Relaxed point defects in In2BeGeN4 (Pmn21)

Each is one defect in a periodic cell, named by the atoms that it adds and removes. Nearby atoms may have rearranged, and its site needn't be the most stable one. Unless it was free, the lattice is the bulk crystal's, which may come from another functional.

Be in place of one N atom (Be9Ge8In16N31, charge +5), loosely relaxed in r2SCAN+rVV10:
64
Lattice="6.4436 5.6949 -5.256 6.4436 -5.6949 -5.256 -6.4436 5.6949 -5.256" pbc="T T T"
N 6.436 4.97 -14.039
In 8.079 3.768 -13.368
In 4.77 3.776 -13.194
N 3.273 6.463 -11.445
N 8.069 4.073 -11.126
N 4.877 3.946 -11.037
N 1.6 9.651 -10.953
In 1.633 1.878 -10.927
N 1.605 3.982 -10.949
In 8.042 1.892 -10.584
In 1.618 7.504 -10.595
In 4.839 1.849 -10.505
Be 6.329 4.726 -10.452
Ge 3.27 4.832 -10.544
N 6.446 -0.705 -8.809
N 6.448 4.943 -8.79
N -0.048 4.969 -8.801
N 3.218 -0.621 -8.67
N 9.687 -0.64 -8.674
N 3.305 5.066 -8.7
N -1.678 7.435 -8.46
N 8.077 1.818 -8.421
N -1.77 1.851 -8.444
N 1.623 7.409 -8.43
N 4.827 1.775 -8.346
In 4.878 -1.822 -7.954
In 8.04 -1.698 -7.885
Ge -0.489 0.74 -7.878
Ge 6.485 0.927 -7.929
Be 9.572 0.923 -7.92
In 4.848 3.882 -7.881
In 8.055 3.896 -7.868
In 1.628 4.228 -7.878
Be -3.18 6.573 -7.91
Ge -0.046 6.633 -7.929
Be 3.248 6.623 -7.901
Be 3.628 0.714 -7.813
In -1.602 3.919 -7.847
Be 1.557 -0.04 -6.348
N 3.052 0.731 -6.183
N -3.159 6.452 -6.171
N 3.209 6.51 -6.175
N 0.119 0.731 -6.13
N 6.424 0.691 -6.075
N -0.008 6.434 -6.075
N 4.92 -1.726 -5.794
N 1.599 4.037 -5.791
N -1.558 3.963 -5.72
N 4.854 3.97 -5.741
In 4.827 -3.818 -5.357
Be 6.445 -0.854 -5.264
In -1.64 1.882 -5.254
In 4.828 1.863 -5.348
Ge -3.203 4.833 -5.282
Be 6.432 4.833 -5.28
Be -0.021 4.89 -5.27
Ge 3.258 4.89 -5.277
Ge 3.35 -0.936 -5.207
In 1.637 2.084 -5.117
N 3.226 -0.677 -3.4
N -1.641 1.781 -3.133
N 1.612 1.817 -3.026
Ge -0.04 0.884 -2.672
N -0.021 0.675 -0.797

Be in place of one N atom (Be9Ge8In16N31, charge -1), loosely relaxed in r2SCAN+rVV10:
64
Lattice="6.4436 5.6949 -5.256 6.4436 -5.6949 -5.256 -6.4436 5.6949 -5.256" pbc="T T T"
N 6.349 4.888 -14.021
In 8.028 3.941 -13.2
In 4.8 3.831 -13.114
Be 3.211 6.591 -13.129
N 3.149 6.454 -11.389
N 1.536 3.911 -10.987
N 4.789 3.917 -10.951
N 7.971 3.958 -11.031
N 1.593 9.63 -11.001
In 4.784 1.813 -10.551
In 8.055 1.858 -10.563
Be -0.004 4.843 -10.5
Ge 3.15 4.812 -10.5
In 1.575 7.54 -10.484
Be 6.369 4.8 -10.448
In 1.721 1.768 -10.267
N 0.004 4.984 -8.778
N 3.318 -0.773 -8.712
N 6.474 -0.762 -8.733
N 6.427 4.902 -8.709
N 3.205 5.111 -8.662
N 9.664 -0.678 -8.603
N 4.989 1.741 -8.407
N -1.724 1.755 -8.36
N 8.15 1.765 -8.395
N -1.684 7.442 -8.427
N 1.619 7.507 -8.338
Be 3.744 0.674 -7.999
In -1.596 3.875 -7.951
In 4.91 -1.907 -7.897
In 8.076 -1.887 -7.874
Ge -0.078 0.881 -7.85
Ge 6.569 0.884 -7.888
In 4.753 3.856 -7.931
In 8.065 3.861 -7.911
Ge -0.025 6.614 -7.911
Be 1.921 1.621 -7.843
In 1.599 3.9 -7.844
Be 3.24 6.603 -7.849
N 3.087 0.822 -6.415
N -3.215 6.399 -6.219
N 3.249 6.495 -6.113
N 6.407 0.712 -6.025
N -0.015 6.413 -6.045
N -0.128 0.611 -5.937
N 4.811 -1.701 -5.759
N -1.555 3.918 -5.776
N 4.818 3.963 -5.771
N 1.571 4.083 -5.626
Ge 3.144 -0.861 -5.358
In 4.867 -3.833 -5.253
In 1.452 1.94 -5.331
In 4.748 1.86 -5.334
Ge -3.188 4.777 -5.328
In -1.688 1.816 -5.248
Be 6.412 4.835 -5.238
Be 0.026 4.859 -5.227
Ge 3.22 4.859 -5.213
N 3.205 -0.659 -3.494
N 1.639 1.73 -3.182
N -1.602 1.73 -3.085
Be 3.204 0.868 -2.678
Ge 0.034 0.866 -2.603
N 0.051 0.718 -0.734

Be in place of one N atom (Be9Ge8In16N31, charge -3), loosely relaxed in r2SCAN+rVV10:
64
Lattice="6.4436 5.6949 -5.256 6.4436 -5.6949 -5.256 -6.4436 5.6949 -5.256" pbc="T T T"
N 6.385 4.76 -13.999
In 8.207 3.927 -13.179
In 4.8 3.764 -13.104
N 3.219 6.479 -11.393
N 1.567 4.046 -11.181
N 4.815 3.884 -10.957
N 8.042 3.945 -10.981
N 1.574 9.625 -10.974
In 1.562 1.936 -10.653
In 8.052 1.837 -10.568
Ge 3.189 4.816 -10.56
In 4.737 1.781 -10.457
Be 0.038 4.801 -10.516
Be 6.431 4.765 -10.484
Be -0.004 10.475 -10.489
In 1.659 7.536 -10.423
N 2.856 0.056 -8.755
N 6.491 4.826 -8.768
N 6.299 -0.785 -8.715
N 0.054 4.851 -8.735
N 3.217 5.058 -8.702
N 9.649 -0.742 -8.635
Be 1.835 1.418 -8.502
N -1.755 1.68 -8.38
N 8.141 1.692 -8.393
N -1.631 7.368 -8.368
N 5.02 1.804 -8.302
N 1.599 7.415 -8.297
In 7.971 -1.906 -8.053
In 4.601 -1.91 -7.928
Ge -0.092 0.802 -7.922
Be 9.653 0.847 -7.883
In 1.713 3.682 -7.946
In -1.564 3.782 -7.875
In 8.087 3.786 -7.875
In 4.807 3.9 -7.906
Ge 0.003 6.502 -7.859
Be 3.217 6.553 -7.867
Ge 6.551 0.843 -7.842
Be 3.693 0.946 -7.69
N -3.24 6.465 -6.278
N 3.349 0.712 -6.058
N 3.23 6.435 -6.126
N -0.101 0.595 -5.99
N 6.495 0.701 -5.976
N -0.041 6.384 -5.981
N 4.821 3.93 -5.755
N 4.92 -1.788 -5.72
N -1.643 3.98 -5.702
N 1.536 3.971 -5.667
In 1.596 1.784 -5.469
In 4.889 -3.905 -5.286
Ge 3.275 -0.957 -5.238
In -1.624 1.849 -5.229
In 4.896 1.864 -5.22
Be -0.066 4.832 -5.209
Ge 3.194 4.791 -5.246
Ge -3.295 4.931 -5.237
N 3.254 -0.773 -3.388
N 1.651 1.686 -3.245
N -1.57 1.66 -3.108
Ge 0.042 0.804 -2.701
Be 3.25 0.822 -2.696
N -0.002 0.6 -0.853

Be in place of one N atom (Be9Ge8In16N31, charge +2, atomic moments summing to 0.7 μB), loosely relaxed in r2SCAN+rVV10:
64
Lattice="6.4436 5.6949 -5.256 6.4436 -5.6949 -5.256 -6.4436 5.6949 -5.256" pbc="T T T"
N 6.395 4.929 -14.049
In 8.044 3.8 -13.374
In 4.791 3.87 -13.182
N 3.241 6.473 -11.442
N 8.093 4.07 -11.116
N 1.587 3.993 -11.003
N 4.85 3.973 -11.011
N 1.6 9.649 -10.98
In 8.031 1.9 -10.585
In 1.612 7.513 -10.588
In 4.799 1.866 -10.547
Ge 3.217 4.847 -10.533
Be 0.018 4.851 -10.52
Be 6.272 4.807 -10.447
In 1.602 1.894 -10.35
N 6.47 -0.737 -8.808
N -0.002 4.945 -8.791
N 6.441 4.97 -8.766
N 9.636 -0.661 -8.706
N 3.234 -0.637 -8.678
N 3.245 5.086 -8.692
N -1.774 1.794 -8.404
N 4.852 1.765 -8.373
N 8.077 1.812 -8.425
N 1.631 7.429 -8.423
N -1.667 7.454 -8.404
Ge -0.099 0.969 -8.083
In 1.655 3.8 -8.057
In 4.879 -1.841 -7.964
In 8.056 -1.786 -7.855
Ge 6.488 0.905 -7.935
Be 9.626 0.9 -7.929
In -1.578 3.877 -7.886
In 4.806 3.894 -7.92
In 8.047 3.894 -7.888
Ge -0.015 6.582 -7.928
Be 3.21 6.606 -7.905
Be 3.604 0.741 -7.838
Be 1.543 -0.039 -6.308
N 3.064 0.725 -6.192
N 3.207 6.533 -6.175
N 0.117 0.709 -6.12
N 6.401 0.714 -6.067
N -0.024 6.445 -6.062
N -3.276 6.508 -6.119
N 1.57 4.055 -5.878
N 4.925 -1.732 -5.793
N 4.823 3.979 -5.776
N -1.567 3.964 -5.741
In 4.828 -3.836 -5.308
In -1.609 1.84 -5.311
In 4.808 1.886 -5.3
Ge -3.206 4.846 -5.302
Be 6.423 4.844 -5.271
Be -0.003 4.884 -5.296
Ge 3.204 4.883 -5.315
Ge 3.366 -0.923 -5.207
In 1.591 2.109 -5.172
N 3.236 -0.665 -3.387
N -1.599 1.773 -3.154
N 1.647 1.794 -3.103
Ge 0.022 0.917 -2.622
Be 3.208 0.924 -2.619
N 0.026 0.719 -0.76

Be in place of one N atom (Be9Ge8In16N31, charge -2, atomic moments summing to 0.7 μB), loosely relaxed in r2SCAN+rVV10:
64
Lattice="6.4436 5.6949 -5.256 6.4436 -5.6949 -5.256 -6.4436 5.6949 -5.256" pbc="T T T"
N 6.376 4.752 -13.992
In 8.198 3.922 -13.18
In 4.791 3.755 -13.108
N 3.215 6.47 -11.392
N 1.568 4.019 -11.128
N 4.82 3.889 -10.958
N 8.035 3.949 -10.981
N 1.574 9.631 -10.978
In 1.607 1.915 -10.672
In 8.056 1.837 -10.569
In 4.774 1.785 -10.47
Be 0.031 4.8 -10.505
Ge 3.199 4.816 -10.545
Be 6.433 4.775 -10.484
Be -0.018 10.47 -10.479
In 1.65 7.534 -10.436
N 2.833 0.068 -8.823
N 6.487 4.85 -8.757
N 6.314 -0.79 -8.719
N 0.044 4.854 -8.731
N 3.223 5.055 -8.692
N 9.639 -0.747 -8.636
Be 1.83 1.385 -8.459
N -1.756 1.688 -8.372
N 8.144 1.699 -8.393
N -1.627 7.367 -8.384
N 5.025 1.8 -8.315
N 1.608 7.418 -8.308
In 7.972 -1.899 -8.015
In 1.699 3.701 -7.957
In 4.615 -1.911 -7.919
Ge -0.118 0.784 -7.916
Be 9.648 0.848 -7.883
In -1.58 3.795 -7.873
In 8.083 3.794 -7.884
In 4.815 3.897 -7.907
Ge 0.007 6.508 -7.868
Be 3.217 6.551 -7.864
Ge 6.56 0.843 -7.849
Be 3.738 0.895 -7.728
N -3.215 6.48 -6.286
N 3.326 0.72 -6.104
N 3.226 6.428 -6.125
N -0.093 0.613 -5.989
N 6.491 0.692 -5.985
N -0.026 6.373 -5.992
N 4.823 3.933 -5.757
N 4.912 -1.784 -5.714
N -1.66 3.98 -5.688
N 1.541 3.952 -5.701
In 1.59 1.785 -5.412
In 4.863 -3.898 -5.279
Ge -3.3 4.935 -5.274
Ge 3.265 -0.949 -5.248
In -1.633 1.845 -5.224
In 4.891 1.859 -5.237
Be -0.056 4.824 -5.215
Ge 3.193 4.787 -5.247
N 3.246 -0.757 -3.397
N 1.651 1.697 -3.215
N -1.574 1.667 -3.096
Ge 0.041 0.816 -2.673
Be 3.259 0.832 -2.704
N 0.01 0.622 -0.807

Be in place of one Ge atom (Be9Ge7In16N32, charge -2), loosely relaxed in r2SCAN+rVV10:
64
Lattice="6.4436 5.6949 -5.256 6.4436 -5.6949 -5.256 -6.4436 5.6949 -5.256" pbc="T T T"
N 6.444 5.076 -14.03
In 4.899 3.982 -13.153
In 7.989 3.982 -13.154
Be 3.257 6.593 -13.131
N 3.189 6.437 -11.383
N 1.574 3.911 -10.991
N 4.835 3.938 -10.983
N 8.051 3.94 -10.983
N 1.595 9.632 -10.997
In 4.811 1.838 -10.539
In 8.077 1.839 -10.539
Be 0 4.817 -10.499
Ge 3.198 4.796 -10.512
Be 6.45 4.86 -10.506
In 1.624 7.537 -10.49
Be 0 10.541 -10.459
In 1.584 1.785 -10.408
N 6.445 4.939 -8.758
N 0.001 4.957 -8.758
N 6.444 -0.763 -8.742
N 3.242 -0.68 -8.657
N 9.645 -0.68 -8.657
N 3.201 5.016 -8.647
N 4.819 1.764 -8.372
N 8.069 1.764 -8.372
N -1.626 1.72 -8.292
N 1.627 1.72 -8.292
N -1.631 7.496 -8.331
N 1.632 7.496 -8.331
In 4.825 -1.866 -7.901
In 8.063 -1.866 -7.9
Be 0.002 0.856 -7.855
Be 3.19 0.897 -7.874
Ge 6.444 0.89 -7.884
In -1.589 3.808 -7.91
In 1.59 3.808 -7.91
In 4.83 3.87 -7.904
In 8.06 3.869 -7.902
Be -3.23 6.58 -7.87
Ge 0 6.599 -7.879
Be 3.232 6.579 -7.87
N 0.002 0.618 -6.125
N 3.257 0.743 -6.126
N -3.245 6.448 -6.129
N 3.246 6.449 -6.13
N 6.444 0.696 -6.014
N 0 6.383 -6.014
N 4.87 -1.784 -5.736
N -1.577 3.939 -5.735
N 1.579 3.939 -5.735
N 4.849 3.938 -5.742
In -1.559 1.783 -5.373
In 1.562 1.785 -5.373
Ge 3.247 -0.899 -5.255
Ge -3.208 4.796 -5.262
Ge 3.209 4.798 -5.262
In 4.861 -3.91 -5.152
In 4.821 1.843 -5.233
Be 0 4.816 -5.232
N 3.243 -0.678 -3.391
N -1.636 1.746 -3.162
N 1.637 1.746 -3.162
Ge 0.001 0.903 -2.65
N 0 0.687 -0.797

Be in place of one Ge atom (Be9Ge7In16N32, charge -1, atomic moments summing to 0.8 μB), loosely relaxed in r2SCAN+rVV10:
64
Lattice="6.4436 5.6949 -5.256 6.4436 -5.6949 -5.256 -6.4436 5.6949 -5.256" pbc="T T T"
N 6.444 5.081 -14.036
In 4.894 3.963 -13.155
In 7.993 3.962 -13.155
Be 3.258 6.583 -13.125
N 3.199 6.44 -11.382
N 1.575 3.914 -10.99
N 4.839 3.943 -10.991
N 8.049 3.943 -10.991
N 1.596 9.635 -10.993
In 4.813 1.84 -10.538
In 8.075 1.841 -10.538
Be 0.001 4.816 -10.495
Ge 3.202 4.793 -10.51
Be 6.449 4.855 -10.506
In 1.623 7.539 -10.49
Be 0.001 10.546 -10.469
In 1.587 1.789 -10.416
N 6.445 4.936 -8.763
N 0 4.955 -8.756
N 6.444 -0.765 -8.742
N 3.234 -0.681 -8.657
N 9.654 -0.68 -8.657
N 3.203 5.014 -8.647
N 4.815 1.762 -8.369
N 8.072 1.762 -8.369
N -1.627 1.719 -8.292
N 1.627 1.718 -8.292
N -1.629 7.493 -8.335
N 1.629 7.493 -8.335
In 4.823 -1.869 -7.896
In 8.065 -1.867 -7.896
Be -0.001 0.844 -7.855
Be 3.187 0.887 -7.869
Ge 6.444 0.888 -7.883
In -1.591 3.814 -7.909
In 1.591 3.814 -7.908
In 4.832 3.87 -7.9
In 8.057 3.87 -7.9
Be -3.233 6.578 -7.871
Ge 0 6.595 -7.877
Be 3.234 6.578 -7.87
N 0.002 0.617 -6.132
N 3.247 0.746 -6.126
N -3.244 6.454 -6.131
N 3.245 6.454 -6.131
N 6.444 0.693 -6.014
N 0.001 6.385 -6.013
N 4.87 -1.781 -5.734
N -1.575 3.943 -5.735
N 1.577 3.943 -5.735
N 4.849 3.94 -5.738
In -1.562 1.801 -5.361
In 1.565 1.802 -5.361
Ge 3.243 -0.901 -5.254
Ge -3.208 4.801 -5.266
Ge 3.21 4.801 -5.266
In 4.858 -3.906 -5.159
In 4.822 1.845 -5.234
Be 0 4.82 -5.233
N 3.241 -0.68 -3.392
N -1.635 1.744 -3.163
N 1.636 1.745 -3.163
Ge 0 0.898 -2.65
N 0.001 0.691 -0.798

Be in place of one In atom (Be9Ge8In15N32, charge -1), loosely relaxed in r2SCAN+rVV10:
64
Lattice="6.4436 5.6949 -5.256 6.4436 -5.6949 -5.256 -6.4436 5.6949 -5.256" pbc="T T T"
N 6.443 4.924 -14.017
In 4.835 3.875 -13.146
In 8.048 3.863 -13.137
Be 3.223 6.548 -13.129
N 3.207 6.401 -11.382
N 3 0.89 -11.286
N 4.883 3.952 -10.98
N 8.03 3.955 -10.973
N 1.57 9.633 -10.999
N 1.615 3.7 -10.901
Be 1.618 1.717 -10.523
In 4.729 1.842 -10.535
In 8.061 1.833 -10.529
Ge 3.191 4.731 -10.513
Be -0.005 4.768 -10.482
Be 6.451 4.853 -10.498
In 1.622 7.522 -10.518
Be 0.062 10.579 -10.49
N 6.476 -0.779 -8.752
N -0.008 4.936 -8.754
N 9.638 -0.711 -8.656
N 3.221 5.008 -8.653
N 6.459 4.988 -8.733
N 3.219 -0.699 -8.643
N 1.64 1.705 -8.65
N -1.639 1.753 -8.364
N 4.825 1.76 -8.367
N 8.085 1.751 -8.365
N 1.639 7.448 -8.349
N -1.637 7.454 -8.35
Ge 0.046 0.912 -7.969
In 1.613 3.76 -8.032
In 4.838 -1.835 -7.908
Be 3.201 0.878 -7.929
Ge 6.449 0.877 -7.895
In -1.617 3.862 -7.885
In 4.852 3.877 -7.908
In 8.049 3.859 -7.906
Ge -0.002 6.576 -7.877
Be 3.241 6.555 -7.857
In 8.055 -1.874 -7.786
Be -3.292 6.613 -7.815
N 3.214 0.782 -6.157
N 0.02 0.714 -6.082
N 3.259 6.468 -6.114
N 6.457 0.655 -6.025
N -0.037 6.4 -6.009
N 6.66 -4.855 -5.931
N 1.58 3.954 -5.826
N 4.84 -1.741 -5.738
N -1.641 3.973 -5.727
N 4.872 3.973 -5.745
In 4.919 -3.851 -5.27
Ge 3.222 -0.86 -5.255
In -1.618 1.817 -5.273
In 4.84 1.844 -5.272
In 1.609 1.87 -5.282
Ge 3.208 4.802 -5.275
Ge -3.289 4.883 -5.257
Be -0.007 4.828 -5.249
N 3.217 -0.656 -3.378
N 1.66 1.773 -3.159
N -1.596 1.748 -3.091
Ge 0.074 0.929 -2.557

Ge in place of one N atom (Be8Ge9In16N31, charge +1), loosely relaxed in r2SCAN+rVV10:
64
Lattice="6.4436 5.6949 -5.256 6.4436 -5.6949 -5.256 -6.4436 5.6949 -5.256" pbc="T T T"
N 6.352 4.872 -14.006
In 8.032 3.916 -13.171
In 4.782 3.811 -13.096
N 3.169 6.449 -11.385
N 7.991 3.943 -11.015
N 1.544 3.95 -11.027
N 1.599 9.64 -10.969
N 4.801 3.902 -10.947
In 1.668 1.801 -10.849
In 4.818 1.8 -10.498
In 8.053 1.843 -10.546
Be -0.008 4.834 -10.496
Ge 3.176 4.81 -10.503
Be 6.394 4.778 -10.466
In 1.599 7.537 -10.475
N -0.025 5.001 -8.769
N 3.287 -0.713 -8.667
N 6.426 -0.731 -8.736
N 6.427 4.886 -8.744
N 3.247 5.121 -8.666
N 9.683 -0.66 -8.604
N 4.949 1.742 -8.353
N -1.745 1.765 -8.356
N 8.132 1.771 -8.379
N -1.697 7.447 -8.413
Ge 1.836 1.818 -8.301
N 1.608 7.498 -8.332
In 8.051 -1.824 -7.965
In 4.895 -1.901 -7.884
Ge 6.558 0.896 -7.861
Be 9.626 0.9 -7.858
In -1.602 3.875 -7.914
In 4.776 3.857 -7.912
In 8.056 3.867 -7.881
Ge -0.053 6.648 -7.899
Be 3.253 6.627 -7.858
Be 3.785 0.636 -7.838
Ge -0.207 0.804 -7.833
In 1.609 4.221 -7.7
N 3.184 0.768 -6.262
N -3.131 6.37 -6.23
N 3.229 6.46 -6.121
N -0.084 0.625 -5.956
N 6.433 0.702 -6.008
N -0.005 6.385 -6.042
N 4.839 3.948 -5.756
N 4.837 -1.737 -5.743
N -1.555 3.917 -5.743
N 1.586 4.01 -5.572
In 4.839 -3.852 -5.251
Ge 3.175 -0.916 -5.302
In -1.676 1.822 -5.258
In 1.536 1.861 -5.29
In 4.808 1.863 -5.298
Ge -3.187 4.777 -5.287
Be -0.007 4.841 -5.202
Ge 3.255 4.841 -5.198
Be 6.411 4.806 -5.234
N 3.209 -0.688 -3.457
N -1.639 1.75 -3.108
N 1.608 1.734 -3.112
Ge -0.038 0.841 -2.661
Be 3.255 0.834 -2.684
N -0.034 0.653 -0.794

Ge in place of one N atom (Be8Ge9In16N31, charge +3), loosely relaxed in r2SCAN+rVV10:
64
Lattice="6.4436 5.6949 -5.256 6.4436 -5.6949 -5.256 -6.4436 5.6949 -5.256" pbc="T T T"
N 6.316 4.804 -13.997
In 7.981 3.831 -13.164
In 4.721 3.755 -13.13
N 3.18 6.463 -11.411
N 4.818 3.925 -10.983
N 1.548 4.009 -11.013
N 7.975 3.958 -11.018
N 1.571 9.663 -10.951
In 1.625 1.924 -10.871
In 8.056 1.844 -10.555
In 4.858 1.837 -10.51
Ge 3.216 4.835 -10.529
Be 6.39 4.796 -10.457
In 1.597 7.537 -10.504
N 6.398 -0.719 -8.771
N -0.024 4.924 -8.77
N 9.648 -0.674 -8.666
N 6.44 4.936 -8.732
N 3.259 5.081 -8.683
N 3.146 -0.451 -8.65
N 5.064 1.801 -8.376
N 8.204 1.792 -8.393
N -1.679 7.39 -8.414
N 1.624 7.447 -8.359
N -1.668 1.76 -8.34
Ge 2.048 1.256 -8.077
In 4.873 -1.888 -7.894
In 8.027 -1.775 -7.941
Ge 6.641 0.92 -7.888
Be 9.658 0.898 -7.881
In -1.634 3.874 -7.885
In 4.822 3.881 -7.908
In 8.048 3.882 -7.876
In 1.651 4.024 -7.903
Ge -0.023 6.583 -7.901
Be 3.217 6.6 -7.86
Ge -0.236 0.696 -7.781
Be 4.097 0.649 -7.737
N 3.156 0.818 -6.297
N -3.181 6.469 -6.169
N 3.22 6.46 -6.138
N 6.417 0.701 -6.038
N -0.003 6.379 -6.049
N -0.101 0.664 -5.91
N 4.803 -1.713 -5.766
N 1.563 3.935 -5.754
N 4.83 3.961 -5.768
N -1.629 3.965 -5.695
Ge 3.151 -0.91 -5.296
In 4.834 1.898 -5.282
Ge -3.252 4.85 -5.295
Be -0.048 4.846 -5.259
Ge 3.218 4.824 -5.268
In 4.8 -3.841 -5.236
Be 6.421 -0.847 -5.249
In -1.701 1.856 -5.246
In 1.505 1.86 -5.179
Be 6.385 4.808 -5.223
N 3.198 -0.658 -3.448
N -1.668 1.767 -3.093
N 1.593 1.778 -3.044
Be 3.254 0.857 -2.658
Ge -0.055 0.87 -2.619
N -0.028 0.691 -0.732

Ge in place of one N atom (Be8Ge9In16N31, charge +5), loosely relaxed in r2SCAN+rVV10:
64
Lattice="6.4436 5.6949 -5.256 6.4436 -5.6949 -5.256 -6.4436 5.6949 -5.256" pbc="T T T"
N 6.445 4.955 -14.016
In 4.863 3.933 -13.082
In 8.026 3.933 -13.082
Be 3.186 6.574 -13.072
N 3.177 6.451 -11.355
N 1.419 3.992 -10.997
N 1.582 9.662 -10.996
N 4.784 3.935 -10.937
N 8.105 3.935 -10.936
In 1.599 1.82 -10.504
In 4.785 1.845 -10.46
In 8.104 1.845 -10.46
Ge 3.168 4.82 -10.495
Be 6.443 4.821 -10.457
In 1.648 7.61 -10.485
Be 0.001 10.52 -10.488
Ge 0.001 4.83 -9.85
N 6.443 4.946 -8.749
N 3.194 -0.641 -8.624
N 9.695 -0.641 -8.625
N 3.091 4.994 -8.627
N 6.445 -0.791 -8.4
N -1.63 1.775 -8.346
N 1.631 1.775 -8.345
N 4.806 1.787 -8.301
N 8.082 1.787 -8.3
N -1.622 7.462 -8.315
N 1.624 7.462 -8.315
In 4.679 -1.978 -8.108
In 8.21 -1.98 -8.112
Ge 0.001 0.894 -7.885
Ge 6.444 1.031 -7.903
In 4.822 3.919 -7.898
In 8.065 3.919 -7.898
Be 3.261 0.879 -7.815
Be -3.19 6.552 -7.826
Be 3.191 6.553 -7.826
In -1.679 3.77 -7.686
In 1.68 3.772 -7.686
Ge 0.001 6.815 -7.708
Be 6.449 -0.941 -6.708
N 3.27 0.755 -6.099
N -3.22 6.462 -6.105
N 3.222 6.461 -6.105
N 0.001 0.631 -6.038
N 6.445 0.652 -5.902
N 0.001 6.359 -5.925
N 5.026 -1.703 -5.74
N 4.864 3.967 -5.74
N -1.565 3.931 -5.57
N 1.569 3.93 -5.57
In 4.847 -3.875 -5.249
Ge 3.277 -0.876 -5.238
In -1.601 1.733 -5.248
In 1.604 1.732 -5.25
In 4.798 1.915 -5.229
Ge -3.268 4.84 -5.224
Be 0 4.785 -5.163
Ge 3.271 4.839 -5.225
N 3.353 -0.702 -3.37
N -1.668 1.659 -3.09
N 1.669 1.657 -3.091
Ge 0 0.871 -2.588
N 0.001 0.683 -0.745

Ge in place of one N atom (Be8Ge9In16N31, charge -1), loosely relaxed in r2SCAN+rVV10:
64
Lattice="6.4436 5.6949 -5.256 6.4436 -5.6949 -5.256 -6.4436 5.6949 -5.256" pbc="T T T"
N 6.376 4.882 -14.02
In 4.799 3.846 -13.102
In 8.064 3.958 -13.149
N 3.223 6.487 -11.394
N 1.58 4.038 -11.153
N 4.827 3.912 -10.955
N 8.057 3.948 -10.99
N 1.616 9.637 -10.967
In 1.616 1.892 -10.798
In 4.789 1.806 -10.475
In 8.082 1.846 -10.549
Ge 3.195 4.832 -10.547
Be 6.432 4.783 -10.468
Be 0.043 4.86 -10.527
In 1.645 7.542 -10.466
Be 0.005 10.505 -10.514
N 6.442 -0.727 -8.759
N 6.446 4.867 -8.76
N -0.03 5.08 -8.797
N 3.326 -0.745 -8.653
N 3.26 5.136 -8.696
N 9.7 -0.648 -8.647
N -1.766 1.747 -8.359
N 8.133 1.762 -8.388
Ge 1.833 1.855 -8.386
N -1.683 7.482 -8.374
N 4.939 1.731 -8.334
N 1.627 7.528 -8.321
In 8.073 -1.842 -8.046
In 4.914 -1.875 -7.862
Ge -0.16 0.846 -7.867
Ge 6.548 0.896 -7.872
Be 9.642 0.915 -7.878
In -1.528 3.846 -7.919
In 4.775 3.845 -7.926
In 8.07 3.848 -7.868
Be 3.287 6.634 -7.871
Ge -0.039 6.684 -7.882
Be 3.579 0.74 -7.795
In 1.591 4.179 -7.799
N -3.166 6.404 -6.212
N 3.334 0.686 -6.084
N 3.259 6.471 -6.14
N -0.061 0.621 -5.976
N 6.488 0.724 -6.018
N -0.002 6.415 -6.026
N -1.536 3.947 -5.755
N 4.863 3.942 -5.769
N 4.914 -1.785 -5.712
N 1.605 4.013 -5.626
In 1.636 1.816 -5.412
In -1.617 1.853 -5.265
In 4.871 1.857 -5.259
Ge -3.179 4.803 -5.272
In 4.898 -3.889 -5.247
Ge 3.27 -0.938 -5.225
Ge 3.27 4.836 -5.241
Be 0.002 4.852 -5.22
N 3.249 -0.736 -3.381
N 1.637 1.718 -3.181
N -1.609 1.76 -3.121
Ge -0.003 0.84 -2.703
Be 3.26 0.832 -2.663
N -0.005 0.629 -0.856

Ge in place of one N atom (Be8Ge9In16N31, charge +2, atomic moments summing to 0.7 μB), loosely relaxed in r2SCAN+rVV10:
64
Lattice="6.4436 5.6949 -5.256 6.4436 -5.6949 -5.256 -6.4436 5.6949 -5.256" pbc="T T T"
N 6.341 4.846 -14
In 8.017 3.883 -13.166
In 4.762 3.787 -13.111
N 3.172 6.452 -11.399
N 4.81 3.91 -10.96
N 7.981 3.949 -11.013
N 1.547 3.974 -11.017
N 1.587 9.649 -10.962
In 1.648 1.863 -10.865
In 8.052 1.84 -10.552
In 4.839 1.814 -10.503
Ge 3.195 4.82 -10.515
Be 6.392 4.781 -10.46
In 1.6 7.537 -10.488
N 6.421 -0.731 -8.756
N -0.027 4.97 -8.773
N 3.24 -0.627 -8.66
N 6.433 4.909 -8.735
N 3.257 5.102 -8.673
N 9.67 -0.668 -8.632
N -1.713 1.764 -8.35
N 4.996 1.759 -8.364
N 8.161 1.778 -8.387
N -1.694 7.423 -8.414
N 1.612 7.476 -8.343
Ge 1.932 1.62 -8.205
In 8.042 -1.803 -7.951
In 4.884 -1.894 -7.893
Ge 6.593 0.902 -7.875
Be 9.638 0.899 -7.869
In -1.62 3.877 -7.904
In 4.799 3.861 -7.909
In 8.054 3.872 -7.879
Ge -0.045 6.625 -7.901
Be 3.243 6.617 -7.859
Be 3.909 0.633 -7.804
Ge -0.22 0.758 -7.809
In 1.625 4.169 -7.779
N 3.161 0.798 -6.285
N -3.155 6.411 -6.193
N 3.225 6.456 -6.129
N 6.428 0.701 -6.022
N -0.005 6.379 -6.047
N -0.094 0.64 -5.934
N 4.82 -1.721 -5.754
N 4.843 3.95 -5.76
N -1.582 3.934 -5.73
N 1.579 3.973 -5.65
Ge 3.16 -0.91 -5.302
In -1.692 1.835 -5.254
In 4.815 1.872 -5.296
Ge -3.211 4.8 -5.288
In 4.818 -3.842 -5.247
Be 6.428 -0.853 -5.246
In 1.52 1.851 -5.23
Be -0.033 4.841 -5.231
Ge 3.249 4.83 -5.228
Be 6.406 4.806 -5.227
N 3.202 -0.671 -3.455
N -1.653 1.757 -3.101
N 1.603 1.751 -3.074
Be 3.25 0.846 -2.672
Ge -0.049 0.854 -2.638
N -0.032 0.672 -0.762
